Relaxed point defects in PbTa2N2Cl6 (C2/m)

Each is one defect in a periodic cell, named by the atoms that it adds and removes. Nearby atoms may have rearranged, and its site needn't be the most stable one. Unless it was free, the lattice is the bulk crystal's, which may come from another functional.

N in place of one Ta atom (Cl30N11Pb5Ta9, charge -1, atomic moments summing to 0.7 μB), loosely relaxed in r2SCAN+rVV10:
55
Lattice="7.7067 -5.94 -0.1173 -4.2876 -5.94 -7.8195 3.4191 7.92 -7.9368" pbc="T T T"
Ta 2.815 -1.965 -14.78
Cl 0.782 1.794 -14.622
Cl 5.251 -1.876 -14.27
Cl 2.828 -2.074 -12.239
Pb 5.192 0.143 -11.967
Cl 2.787 1.46 -12.017
Pb 5.105 -3.915 -11.836
Cl 7.58 -2.166 -11.67
Pb -2.464 -2.063 -11.615
Cl -0.243 -0.084 -11.467
Cl -0.316 -3.981 -11.352
Cl 5.118 2.035 -9.671
Cl 4.978 -5.861 -9.571
Cl 5.076 -1.961 -9.622
Cl -2.758 -3.962 -9.308
Cl 2.114 -7.782 -9.192
Ta 7.557 1.971 -9.22
Cl 2.157 3.945 -9.203
Ta 7.577 -1.983 -9.137
Cl 2.063 -0.1 -9.085
Cl 1.987 -4.031 -9.024
N 7.248 -3.949 -8.86
Ta -0.213 -0.012 -8.923
N 7.333 0.016 -8.926
Ta -0.284 -3.956 -8.662
N -0.581 -1.973 -8.66
N -0.637 -6.059 -8.501
N -1.045 -6.598 -7.32
N -0.72 -7.878 -7.215
N 7.432 -1.936 -7.16
N 7.321 2.022 -7.207
N -0.384 0.066 -6.959
Ta 7.09 -3.893 -6.88
Ta 7.144 0.047 -6.926
N -0.323 -3.824 -6.787
Cl 4.858 0.039 -6.76
Cl 4.807 3.864 -6.754
Cl 4.689 -7.887 -6.65
Cl 4.812 -3.807 -6.659
Ta -0.742 -1.892 -6.652
Cl 9.606 0.075 -6.376
Cl 2.016 -6.122 -6.227
Cl 1.855 2.002 -6.201
Cl 1.814 -1.804 -6.125
Pb 0.89 -4.297 -4.644
Cl 7.13 0.092 -4.395
Cl 7.088 -3.835 -4.311
Cl -0.799 -1.74 -4.163
Pb 1.598 -0.036 -3.887
Cl 4.207 -1.596 -3.786
Cl 4.174 -5.828 -3.711
Cl 1.672 -2.15 -1.909
Ta 4.128 -2.036 -1.458
Cl 6.453 -5.967 -1.34
N 4.03 -3.909 -0.983

N in place of one Pb atom (Cl30N11Pb4Ta10, charge +1), loosely relaxed in r2SCAN+rVV10:
55
Lattice="7.7067 -5.94 -0.1173 -4.2876 -5.94 -7.8195 3.4191 7.92 -7.9368" pbc="T T T"
Ta 2.713 -2.004 -14.702
Cl 0.408 2.013 -14.604
Cl 5.143 -2.076 -14.193
Cl 2.611 -1.813 -12.233
Cl 2.635 2.014 -12.203
Pb 5.106 -0.435 -11.963
Cl 7.625 -1.735 -11.768
Cl -0.062 -3.99 -11.543
Cl 2.489 -6.041 -11.314
Cl -0.427 0.073 -11.284
N 4.068 -6.077 -10.843
Cl 5.131 -2.236 -9.799
Cl 4.958 1.942 -9.66
Cl -2.644 -3.82 -9.614
Ta 7.568 -2.035 -9.316
Cl 2.16 4.015 -9.295
Cl 4.289 -5.939 -9.236
Ta 7.458 2.066 -9.246
Cl 2.062 -3.732 -9.084
Cl 2.466 -0.147 -9.117
N 7.236 0.011 -9.052
Cl 2.048 -8.145 -9.046
N 7.427 -4.023 -8.96
Ta -0.24 -3.917 -8.961
Ta 0.239 -0.014 -8.962
N -0.48 -5.876 -8.769
N -0.464 -1.864 -8.764
N 7.414 -1.98 -7.312
N 7.231 1.994 -7.258
Ta 7.081 -0.011 -7.157
N -0.452 -7.888 -7.031
N -0.452 -3.884 -7.009
Ta 7.19 -3.935 -6.979
N -0.117 0.041 -6.998
Cl 4.772 -7.694 -6.805
Ta -0.734 -5.924 -6.787
Cl 4.888 -4.057 -6.848
Ta -0.622 -1.895 -6.777
Cl 4.688 4.017 -6.75
Cl 4.888 -0.101 -6.551
Cl 2.018 2.035 -6.397
Cl 1.754 -5.921 -6.247
Cl 1.868 -2.085 -6.162
Cl 9.209 0.15 -6.044
Cl 7.212 -3.675 -4.49
Cl -0.712 -1.731 -4.274
Pb 2.14 3.8 -4.254
Pb 1.722 -0.155 -4.033
Pb 1.482 -4.231 -3.94
Cl 4.018 -5.692 -3.78
Cl 4.185 -1.745 -3.689
Cl 1.583 -1.906 -1.775
Cl 6.328 -5.853 -1.418
Ta 4.037 -1.97 -1.159
N 3.707 -3.914 -0.979

N in place of one Pb atom (Cl30N11Pb4Ta10, charge -1), loosely relaxed in r2SCAN+rVV10:
55
Lattice="7.7067 -5.94 -0.1173 -4.2876 -5.94 -7.8195 3.4191 7.92 -7.9368" pbc="T T T"
N 2.99 0.032 -14.933
Ta 2.764 -1.976 -14.655
Cl 0.436 2.035 -14.51
Cl 5.202 -1.968 -14.183
Cl 2.688 -1.797 -12.179
Cl 2.722 2.08 -12.17
Pb -2.213 -1.895 -12.056
Cl 2.868 -5.912 -11.91
Pb 5.109 -0.325 -11.907
Cl 7.543 -1.74 -11.643
Cl -0.127 -4.155 -11.519
Cl -0.183 -0.017 -11.464
N 4.614 -5.706 -11.403
Cl 4.722 -5.875 -9.616
Cl -2.701 -3.904 -9.596
Cl 5.026 -1.992 -9.631
Cl 4.975 1.955 -9.597
Cl 2 -7.965 -9.157
Ta 7.473 -2.019 -9.18
Cl 2.07 3.906 -9.209
Cl 2.037 -3.871 -9.142
Cl 2.148 -0.038 -9.101
Ta 7.458 2.04 -9.12
Ta -0.247 -3.941 -9.005
Ta -0.106 0.004 -9.019
N 7.212 -3.982 -8.923
N 7.233 0.018 -8.879
N -0.553 -5.917 -8.754
N -0.556 -1.947 -8.8
N 7.128 3.983 -8.844
N 7.392 -2.002 -7.177
N 7.344 2.003 -7.13
N -0.41 -3.925 -7.029
N -0.361 0.004 -7.047
Ta 7.193 -0.001 -6.964
Ta 7.078 -3.957 -6.909
Ta -0.705 -5.913 -6.772
Ta -0.69 -1.952 -6.802
Cl 4.725 -7.845 -6.745
Cl 4.784 -3.953 -6.738
Cl 4.734 3.902 -6.677
Cl 4.927 -0.056 -6.496
Cl 9.564 0.019 -6.441
Cl 1.871 1.867 -6.362
Cl 1.785 -5.91 -6.251
Cl 1.805 -1.991 -6.251
Cl 7.103 -3.93 -4.421
Cl -0.681 -1.907 -4.271
Pb 1.625 -4.1 -3.954
Pb 1.701 -0.019 -3.974
Cl 4.021 -5.814 -3.704
Cl 4.009 -1.958 -3.692
Cl 1.518 -1.956 -1.678
Cl 6.329 -5.851 -1.387
Ta 4.004 -1.964 -1.147

N in place of one Pb atom (Cl30N11Pb4Ta10, charge -3), loosely relaxed in r2SCAN+rVV10:
55
Lattice="7.7067 -5.94 -0.1173 -4.2876 -5.94 -7.8195 3.4191 7.92 -7.9368" pbc="T T T"
Cl 0.515 1.838 -14.597
Cl 5.137 -2.15 -14.172
Cl 2.321 -1.841 -12.462
Cl 2.76 2.044 -12.26
Pb 4.786 -0.473 -11.859
Pb 5.101 -4.193 -11.767
Cl -0.174 -4.182 -11.559
Cl 7.406 -2.021 -11.498
Cl -0.102 0.09 -11.442
N 4.304 -2.308 -10.668
Cl 5.001 1.766 -9.673
Cl 5.055 -5.955 -9.537
Cl -2.682 -4.071 -9.543
Cl 2.112 -8.065 -9.245
Cl 2.06 -3.998 -9.208
Ta 7.464 1.838 -9.188
Cl 2.214 3.853 -9.206
Ta -0.235 -4.031 -9.069
Cl 5.057 -2.119 -9.145
Cl 2.132 -0.201 -9.116
Ta 7.65 -2.095 -9.024
Ta -0.182 -0.097 -9.032
N 7.308 -0.114 -8.863
N -0.453 -6.046 -8.839
N 7.343 -4.059 -8.818
N -0.506 -2.068 -8.791
N 7.274 1.916 -7.207
N -0.332 -8.029 -7.112
N -0.383 -4.064 -7.086
N 7.412 -2.079 -7.071
N -0.318 -0.129 -7.007
Cl 4.641 3.861 -7.044
Ta 6.928 3.86 -7.036
Ta -0.601 -6.053 -6.875
Ta 7.205 -4.099 -6.825
Ta -0.647 -2.089 -6.804
Ta 7.207 -0.077 -6.839
Cl 4.764 -8.016 -6.739
Cl 4.871 -0.116 -6.668
Cl 4.893 -4.092 -6.619
Cl 9.579 -0.047 -6.468
Cl 1.851 -5.977 -6.368
Cl 1.842 -2.146 -6.271
Cl 1.921 1.858 -6.269
Cl 7.079 0.1 -4.38
Cl 7.129 -4.248 -4.341
Cl -0.656 -2.194 -4.29
Pb 1.735 -4.159 -4.063
Pb 1.804 0.143 -3.976
Cl 4.129 -2.099 -3.787
Cl 4.068 -5.988 -3.746
Cl 1.616 -2.022 -1.812
Cl 6.349 -6.017 -1.384
Ta 4.111 -2.095 -1.271
N 3.746 -4.055 -1.074

N in place of one Pb atom (Cl30N11Pb4Ta10, charge -5), loosely relaxed in r2SCAN+rVV10:
55
Lattice="7.7067 -5.94 -0.1173 -4.2876 -5.94 -7.8195 3.4191 7.92 -7.9368" pbc="T T T"
Cl 5.125 -2.047 -14.734
Cl 0.454 1.97 -14.521
Cl 2.388 -2.039 -12.497
Cl 2.773 1.985 -12.245
N 5.239 -3.905 -11.963
Pb 5.13 -1.827 -11.984
Pb 5.152 -5.974 -11.843
Cl 7.877 -1.977 -11.46
Cl -0.244 -3.97 -11.443
Cl 0.191 -0.002 -11.195
Cl 4.901 1.872 -9.772
Cl -2.707 -3.873 -9.403
Cl 1.997 -7.846 -9.321
Cl 5.109 -2.215 -9.262
Ta 7.303 1.915 -9.291
Cl 2.077 -3.962 -9.169
Cl 5.121 -5.889 -9.09
Ta 7.542 -2.031 -9.058
N 7.149 -0.044 -8.966
Cl 2.166 3.925 -8.999
Ta -0.222 -3.923 -8.925
N -0.555 -5.91 -8.806
Cl 2.223 -0.083 -8.848
Ta -0.094 0.001 -8.788
N 7.386 -3.985 -8.69
N -0.458 -1.972 -8.634
N 7.149 1.992 -7.325
N -0.43 -7.938 -7.128
Ta 6.928 3.943 -7.095
N 7.402 -1.944 -7.05
Ta 7.006 0.028 -6.955
Cl 4.614 4.033 -7.013
N -0.332 -3.998 -6.943
Cl 4.679 -0.015 -6.885
Ta -0.669 -5.988 -6.829
N -0.236 -0.017 -6.776
Cl 9.436 0.217 -6.764
Ta 7.24 -3.917 -6.716
Ta -0.575 -1.998 -6.655
Cl 4.826 -7.994 -6.552
Cl 4.925 -3.912 -6.507
Cl 1.818 -6.042 -6.341
Cl 1.892 -2.112 -6.205
Cl 1.937 2.075 -6.113
Cl 6.689 0.082 -4.548
Cl 7.132 -3.987 -4.218
Cl -0.574 -2.055 -4.162
Pb 1.636 -4.273 -4.12
Cl 3.996 -5.864 -3.849
Cl 3.988 -1.873 -3.78
Pb 1.757 0.313 -3.825
Cl 1.516 -1.857 -1.737
Cl 6.201 -5.985 -1.564
Ta 3.979 -1.971 -1.29
N 3.653 -3.944 -1.161

N in place of one Pb atom (Cl30N11Pb4Ta10, charge -2, atomic moments summing to 0.7 μB), loosely relaxed in r2SCAN+rVV10:
55
Lattice="7.7067 -5.94 -0.1173 -4.2876 -5.94 -7.8195 3.4191 7.92 -7.9368" pbc="T T T"
Ta 2.667 -2.082 -14.794
Cl 0.516 1.867 -14.581
Cl 5.167 -2.16 -14.147
Cl 2.438 -1.771 -12.36
Cl 2.8 2.002 -12.253
Pb 4.944 -0.284 -12.007
Pb 5.152 -4.421 -11.901
Cl 7.413 -2.016 -11.487
Cl -0.118 0.069 -11.479
N 4.593 -2.284 -10.774
Cl 4.98 1.777 -9.663
Cl 5.031 -5.976 -9.565
Cl -2.684 -4.055 -9.542
Cl 2.092 -8.091 -9.234
Cl 2.063 -3.988 -9.244
Ta 7.438 1.851 -9.162
Ta -0.242 -4.028 -9.086
Cl 4.871 -2.128 -9.128
Cl 2.101 -0.142 -9.142
Cl 2.236 3.85 -9.133
Ta 7.699 -2.095 -9.023
Ta -0.213 -0.087 -9.027
N 7.151 3.849 -8.953
N 7.24 -0.133 -8.862
N -0.459 -6.051 -8.836
N 7.284 -4.027 -8.844
N -0.497 -2.064 -8.805
N 7.275 1.897 -7.175
N -0.331 -8.028 -7.085
N -0.377 -4.056 -7.097
N 7.426 -2.085 -7.075
N -0.346 -0.113 -7.034
Ta -0.605 -6.042 -6.871
Ta 7.146 -0.093 -6.856
Cl 4.673 3.845 -6.908
Ta 7.174 -4.08 -6.827
Ta -0.642 -2.089 -6.813
Cl 4.769 -8.017 -6.741
Cl 4.828 -0.171 -6.661
Cl 4.865 -4.065 -6.618
Cl 9.568 -0.076 -6.494
Cl 1.862 -5.957 -6.392
Cl 1.842 -2.117 -6.296
Cl 1.892 1.837 -6.268
Cl 7.097 -4.247 -4.352
Cl 7.067 0.052 -4.378
Cl -0.642 -2.197 -4.296
Pb 1.758 -4.061 -4.069
Pb 1.778 0.167 -3.96
Cl 4.108 -2.138 -3.767
Cl 4.051 -6.008 -3.734
Cl 4.111 1.754 -3.747
Cl 1.603 -2.049 -1.775
Cl 6.317 -6.037 -1.385
Ta 4.096 -2.097 -1.245

N in place of one Pb atom (Cl30N11Pb4Ta10, charge -4, atomic moments summing to 0.7 μB), loosely relaxed in r2SCAN+rVV10:
55
Lattice="7.7067 -5.94 -0.1173 -4.2876 -5.94 -7.8195 3.4191 7.92 -7.9368" pbc="T T T"
Cl 5.131 -2.085 -14.678
Cl 0.466 1.955 -14.524
Cl 2.412 -2.036 -12.466
Cl 2.771 1.993 -12.237
N 5.218 -3.913 -11.952
Pb 5.134 -1.735 -11.985
Pb 5.141 -6.084 -11.864
Cl 7.858 -1.998 -11.473
Cl -0.242 -3.968 -11.448
Cl 0.163 0.008 -11.226
Cl 4.905 1.872 -9.767
Cl -2.703 -3.875 -9.412
Cl 2.008 -7.868 -9.295
Cl 5.111 -2.251 -9.311
Ta 7.305 1.916 -9.292
Cl 5.125 -5.845 -9.15
Cl 2.068 -3.949 -9.164
Ta 7.564 -2.029 -9.058
N 7.148 -0.048 -8.962
Cl 2.172 3.951 -9.002
Ta -0.232 -3.921 -8.937
Cl 2.221 -0.085 -8.877
N -0.527 -5.914 -8.787
Ta -0.085 0.005 -8.802
N 7.407 -3.981 -8.688
N -0.45 -1.966 -8.625
N 7.136 1.989 -7.322
N -0.429 -7.943 -7.127
N 7.398 -1.941 -7.056
Ta 6.922 3.94 -7.082
N -0.36 -3.991 -6.961
Ta 6.983 0.029 -6.959
Cl 4.617 4.03 -6.987
Cl 4.671 -0.039 -6.886
Ta -0.655 -5.99 -6.814
N -0.257 -0.014 -6.803
Ta 7.237 -3.911 -6.713
Cl 9.44 0.248 -6.731
Cl 4.819 -7.964 -6.581
Ta -0.581 -1.994 -6.648
Cl 4.923 -3.906 -6.531
Cl 1.816 -6.033 -6.332
Cl 1.878 -2.106 -6.2
Cl 1.929 2.075 -6.116
Cl 6.702 0.094 -4.537
Cl 7.113 -4.012 -4.228
Cl -0.593 -2.062 -4.166
Pb 1.644 -4.262 -4.107
Cl 4.008 -5.856 -3.841
Cl 4.008 -1.866 -3.771
Pb 1.757 0.298 -3.826
Cl 1.53 -1.863 -1.736
Cl 6.2 -5.988 -1.545
Ta 3.99 -1.974 -1.289
N 3.669 -3.947 -1.14

Ta in place of one Cl atom (Cl29N10Pb5Ta11, charge +2), loosely relaxed in r2SCAN+rVV10:
55
Lattice="7.7067 -5.94 -0.1173 -4.2876 -5.94 -7.8195 3.4191 7.92 -7.9368" pbc="T T T"
Ta 2.849 -1.749 -14.534
Cl -0.155 1.76 -14.489
Cl 5.317 -1.708 -14.132
Cl 2.614 2.325 -12.629
Pb 5.414 -3.983 -12.478
Cl 2.982 -5.956 -12.04
Cl 2.825 -2.261 -12.049
Pb -2.47 -1.865 -11.686
Cl -0.012 -4.055 -11.524
Cl 7.225 -1.633 -11.519
Cl -0.191 -0.027 -11.509
Pb 4.671 -0.248 -11.386
Cl 5.27 2.156 -9.819
Cl 5.142 -6.163 -9.446
Cl -2.616 -4.049 -9.392
Cl 4.908 -2.073 -9.328
Cl 2.165 0.207 -9.249
Cl 1.953 3.936 -9.247
Ta 0.068 -3.999 -9.143
Ta 7.393 -1.986 -8.998
Cl 1.944 -7.621 -8.936
Cl 2.385 -4.473 -8.879
Ta -0.141 -0.008 -8.939
N 7.232 -3.976 -8.797
N -0.155 -2.059 -8.796
Ta 7.536 2.012 -8.795
N 7.171 0.06 -8.708
N 7.195 4.038 -8.681
N -0.627 -5.82 -8.596
Ta 0.957 -5.982 -7.195
Ta -1.604 -4.995 -7.011
N 7.272 -1.997 -7.032
N -0.255 -0.073 -6.981
N -0.255 -7.758 -6.904
N 0.348 -4.106 -6.854
N 7.54 2.019 -6.911
Ta 7.14 -4.048 -6.815
Ta -0.215 -2.175 -6.85
Cl 5.165 -8.651 -6.673
Ta 7.069 -0.043 -6.737
Cl 4.875 -4.071 -6.506
Cl 4.809 0.124 -6.515
Cl 4.85 4.042 -6.549
Cl 9.588 -0.292 -6.409
Cl 2.172 -1.841 -6.323
Cl 1.921 2.012 -6.257
Cl 2.691 -6.327 -5.492
Cl 7.218 -3.982 -4.263
Cl -0.433 -1.875 -4.299
Pb 1.644 -3.849 -4.197
Pb 1.764 0.154 -4.093
Cl 4.12 -2.054 -3.538
Cl 6.245 -5.899 -1.621
Cl 1.461 -1.982 -1.606
Ta 3.779 -1.959 -1.12

Ta in place of one Cl atom (Cl29N10Pb5Ta11, charge +4), loosely relaxed in r2SCAN+rVV10:
55
Lattice="7.7067 -5.94 -0.1173 -4.2876 -5.94 -7.8195 3.4191 7.92 -7.9368" pbc="T T T"
Ta 2.625 -1.916 -14.812
Cl 6.023 -2.26 -14.573
Cl 0.581 1.515 -13.488
Cl 3.531 1.934 -12.492
Cl 3.283 -1.99 -12.448
Cl 3.176 -5.802 -12.321
Pb 5.541 -0.101 -11.771
Cl 7.733 -1.977 -11.61
Pb 5.388 -4.071 -11.527
Cl -0.212 -0.364 -11.369
Cl -0.44 -3.945 -11.349
Cl 5.189 -1.949 -9.6
Cl 5.021 1.828 -9.56
Cl 5.059 -5.868 -9.484
Ta 7.418 2.05 -9.198
Cl 2.315 3.784 -9.208
Cl 2.36 -7.804 -9.115
Cl -2.884 -4.185 -9.091
Cl 2.16 -3.915 -9.084
Ta 7.761 -2.009 -9.095
Cl 2.102 -0.163 -9.149
Ta 0.134 -7.854 -8.952
N 7.405 0.035 -8.956
Ta -0.08 -3.969 -8.905
Ta -0.162 -0.074 -8.894
N -0.405 -5.96 -8.798
N 7.357 -3.957 -8.829
N -0.525 -2.032 -8.616
Ta -3.852 -5.875 -7.627
N 7.435 2.082 -7.243
N 7.672 -1.915 -7.102
N -0.24 -7.915 -7.001
Ta 7.193 0.051 -6.987
Ta -0.902 -5.953 -6.866
N -0.445 -4.045 -6.928
Ta 7.166 -3.946 -6.869
N -0.336 -0.007 -6.9
Cl 9.94 0.306 -6.814
Cl 4.922 -3.769 -6.65
Cl 4.962 -0.064 -6.714
Cl 4.699 3.862 -6.658
Cl 4.765 -7.736 -6.56
Ta -0.681 -2.002 -6.65
Cl 2.041 1.76 -6.368
Cl 1.83 -2.116 -6.129
Pb 1.86 3.958 -4.596
Cl 7.312 -3.738 -4.338
Cl -0.642 -1.983 -4.113
Pb 1.65 0.014 -4.148
Cl 3.954 -5.691 -3.819
Pb 1.65 -3.796 -3.66
Cl 3.953 -1.879 -3.549
Cl 6.373 -5.72 -1.779
Cl 1.227 -1.725 -1.17
N 3.748 -3.85 -1.03

Ta in place of one Cl atom (Cl29N10Pb5Ta11, charge -2, atomic moments summing to 1.3 μB), loosely relaxed in r2SCAN+rVV10:
55
Lattice="7.7067 -5.94 -0.1173 -4.2876 -5.94 -7.8195 3.4191 7.92 -7.9368" pbc="T T T"
Ta 2.749 -2.003 -14.755
N 3.126 -0.058 -14.845
Cl 5.21 -2.048 -14.107
Cl 0.681 2.051 -14.096
Cl 2.582 -2.221 -12.139
Pb 4.876 -3.936 -11.982
Pb 4.245 0.292 -11.898
Cl 7.503 -2.132 -11.764
Ta 1.719 2.024 -11.828
Cl -0.244 0.263 -11.618
Cl -0.212 -4.127 -11.456
Cl 5.007 -6.002 -9.598
Cl 5.013 -1.941 -9.624
Cl 2.044 0.385 -9.576
Cl 5.056 1.958 -9.585
Cl 2.078 3.632 -9.605
Cl -2.655 -3.953 -9.403
Ta 7.425 -1.983 -9.181
Ta 7.564 2.034 -9.224
Cl 2.074 -7.914 -9.121
Cl 2.149 -4.095 -9.112
N 7.129 -3.924 -8.956
N -0.353 -1.995 -9.01
Ta -0.317 -0.036 -8.989
N 7.325 0.027 -8.971
N 7.166 3.962 -8.872
Ta -0.139 -3.979 -8.825
N -0.558 -5.963 -8.672
N 7.501 -1.964 -7.242
N 7.415 1.973 -7.159
Ta 7.123 -3.945 -6.972
Ta 7.182 0.043 -6.995
N -0.229 0.07 -7.024
Ta -0.511 -1.958 -6.92
Cl 4.906 -7.932 -6.773
N -0.135 -3.938 -6.754
Cl 4.889 -0.025 -6.748
Cl 4.732 3.946 -6.73
Ta -0.403 -5.903 -6.624
Cl 4.854 -3.928 -6.648
Cl 1.967 -1.821 -6.373
Cl 9.638 0.031 -6.431
Cl 1.935 2.013 -6.319
Cl 1.986 -6.081 -6.13
Cl 7.186 -3.781 -4.374
Cl 7.156 -0.093 -4.413
Cl -0.626 -1.759 -4.313
Pb 0.918 -4.202 -4.045
Pb 1.837 3.653 -3.952
Pb 1.866 -0.287 -3.916
Cl 4.176 -5.845 -3.671
Cl 4.092 -1.947 -3.63
Cl 1.543 -1.938 -1.588
Cl 6.452 -5.819 -1.325
Ta 4.059 -1.917 -1.091

Ta in place of one Cl atom (Cl29N10Pb5Ta11, charge -4), loosely relaxed in r2SCAN+rVV10:
55
Lattice="7.7067 -5.94 -0.1173 -4.2876 -5.94 -7.8195 3.4191 7.92 -7.9368" pbc="T T T"
Ta 2.764 -1.989 -14.788
N 3.065 -0.033 -14.649
Cl 0.677 2.365 -14.337
Cl 5.254 -1.946 -14.219
Pb 4.999 -3.846 -12.232
Cl 2.607 -2.37 -12.187
Ta 1.752 2.728 -12.158
Pb 3.619 0.572 -11.812
Cl 7.235 -1.969 -11.663
Cl -0.255 -3.938 -11.577
Cl 0.268 0.677 -11.64
Cl 5.249 -5.922 -9.888
Cl 1.998 3.457 -9.695
Cl -2.721 -3.843 -9.464
Cl 4.881 -2.036 -9.45
Cl 5.067 1.907 -9.48
Cl 2.131 -4.068 -9.261
Cl 2.194 -0.193 -9.076
Ta 7.561 1.992 -9.106
Cl 2.105 -7.887 -9.043
Ta -0.163 -4.031 -8.959
N 7.422 -3.997 -9
Ta 7.167 -2.026 -9.023
N 7.565 -0.017 -8.974
N -0.602 -5.926 -8.884
Ta -0.131 0.002 -8.907
Ta -0.192 -7.864 -8.783
N -0.457 -2.008 -8.828
N 7.486 1.97 -7.108
Ta 7.09 -3.965 -7.001
N -0.132 -3.891 -7.01
N 7.425 -2.004 -7.029
N -0.271 -0.042 -6.966
Ta 7.209 -0.025 -7.021
Ta -0.63 -1.99 -6.871
Cl 4.777 -7.845 -6.801
Cl 4.739 3.92 -6.754
Ta -0.322 -5.914 -6.695
Cl 4.801 -4.036 -6.74
Cl 4.905 0.021 -6.727
Cl 2.063 -5.892 -6.378
Cl 9.726 -0.037 -6.416
Cl 1.905 1.953 -6.33
Cl 1.783 -1.907 -5.996
Cl 7.105 -3.977 -4.388
Cl 7.185 -0.081 -4.387
Cl -0.945 -2.667 -4.299
Pb 9.235 -2.193 -4.291
Pb 1.488 -4.303 -3.97
Cl 4.067 -5.958 -3.682
Cl 4.159 -1.882 -3.567
Pb 2.064 -0.145 -3.528
Cl 1.514 -2.024 -1.536
Cl 6.463 -5.773 -1.397
N 3.805 -3.94 -1

Ta in place of one Cl atom (Cl29N10Pb5Ta11, charge +3, atomic moments summing to 0.7 μB), loosely relaxed in r2SCAN+rVV10:
55
Lattice="7.7067 -5.94 -0.1173 -4.2876 -5.94 -7.8195 3.4191 7.92 -7.9368" pbc="T T T"
Ta 2.796 -1.803 -14.529
Cl -0.157 1.766 -14.447
Cl 5.263 -1.743 -14.079
Cl 2.758 2.246 -12.753
Pb 5.361 -3.969 -12.333
Cl 2.936 -5.969 -12.036
Cl 2.774 -2.263 -12.039
Pb 5.199 -7.772 -11.854
Cl -0.013 -4.02 -11.542
Cl 7.25 -1.663 -11.527
Cl -0.176 -0.055 -11.526
Pb 4.663 -0.275 -11.348
Cl 5.263 2.166 -9.829
Cl 5.154 -6.123 -9.475
Cl -2.616 -4.072 -9.35
Cl 4.923 -2.13 -9.349
Cl 2.182 0.204 -9.278
Ta 0.071 -3.971 -9.186
Cl 1.977 3.963 -9.244
Ta 7.422 -1.969 -9.013
Ta -0.129 0.032 -8.978
Cl 2.336 -4.435 -8.901
Cl 1.954 -7.564 -8.756
N 7.258 -3.973 -8.809
N -0.172 -2.062 -8.786
Ta 7.521 2.001 -8.813
N 7.14 0.048 -8.717
N 7.202 4.024 -8.685
N -0.567 -5.819 -8.608
Ta -1.69 -4.966 -7.095
Ta 0.798 -6.043 -7.002
N 7.292 -1.999 -7.039
N -0.197 -0.061 -7.008
N -0.357 -7.788 -6.899
N 0.26 -4.071 -6.888
N 7.478 2.007 -6.924
Ta 7.162 -4.026 -6.818
Ta -0.191 -2.116 -6.838
Cl 5.178 -8.591 -6.675
Ta 7.039 -0.042 -6.74
Cl 4.804 4.008 -6.586
Cl 4.903 -4.097 -6.516
Cl 4.78 0.096 -6.52
Cl 9.562 -0.234 -6.385
Cl 2.202 -1.866 -6.35
Cl 1.948 2.033 -6.281
Cl 2.692 -6.294 -5.485
Cl 7.258 -4.036 -4.271
Cl -0.391 -1.874 -4.299
Pb 1.813 0.152 -4.171
Pb 1.763 -3.795 -4.141
Cl 4.23 -2.107 -3.516
Cl 6.237 -5.927 -1.611
Cl 1.504 -1.949 -1.628
Ta 3.817 -1.976 -1.116

Ta in place of one Cl atom (Cl29N10Pb5Ta11, charge +1, atomic moments summing to 0.7 μB), loosely relaxed in r2SCAN+rVV10:
55
Lattice="7.7067 -5.94 -0.1173 -4.2876 -5.94 -7.8195 3.4191 7.92 -7.9368" pbc="T T T"
N 3.139 0.122 -14.743
Ta 2.814 -1.76 -14.551
Cl -0.188 1.779 -14.497
Cl 5.302 -1.752 -14.129
Cl 2.683 2.281 -12.696
Pb 5.374 -3.996 -12.452
Cl 2.977 -6.016 -12.046
Cl 2.814 -2.296 -12.046
Pb -2.434 -1.864 -11.701
Cl 7.233 -1.661 -11.553
Cl -0.014 -4.131 -11.492
Cl -0.151 -0.01 -11.535
Pb 4.665 -0.26 -11.439
Cl 5.235 2.125 -9.81
Cl 5.164 -6.102 -9.502
Cl -2.675 -4.001 -9.378
Cl 4.929 -2.088 -9.362
Cl 2.202 0.19 -9.266
Cl 1.972 3.968 -9.281
Ta 0.09 -4.024 -9.092
Ta 7.406 -1.989 -9.017
Ta -0.111 -0.044 -8.959
Cl 2.403 -4.386 -8.866
Cl 1.996 -7.562 -8.821
N 7.273 -3.977 -8.826
N -0.163 -2.059 -8.828
Ta 7.509 2.033 -8.8
N 7.155 0.055 -8.729
N 7.175 4.028 -8.69
N -0.736 -5.821 -8.568
Ta 0.822 -6.025 -7.072
N 7.299 -2.004 -7.058
Ta -1.683 -4.915 -7.045
N -0.226 -0.069 -7.002
Ta 7.181 -4.049 -6.857
Ta -0.203 -2.164 -6.861
N 7.524 1.984 -6.913
N 0.295 -4.091 -6.827
Ta 7.063 -0.043 -6.768
Cl 5.146 -8.538 -6.697
Cl 4.809 3.994 -6.563
Cl 4.915 -4.092 -6.525
Cl 4.801 0.093 -6.526
Cl 9.586 -0.293 -6.415
Cl 2.178 -1.85 -6.292
Cl 1.944 1.997 -6.259
Cl 2.677 -6.285 -5.451
Cl 7.248 -3.957 -4.275
Cl -0.452 -1.86 -4.31
Pb 1.669 -3.778 -4.113
Pb 1.748 0.164 -4.001
Cl 4.206 -2.103 -3.498
Cl 6.211 -5.908 -1.663
Cl 1.508 -1.972 -1.666
Ta 3.876 -1.917 -1.075
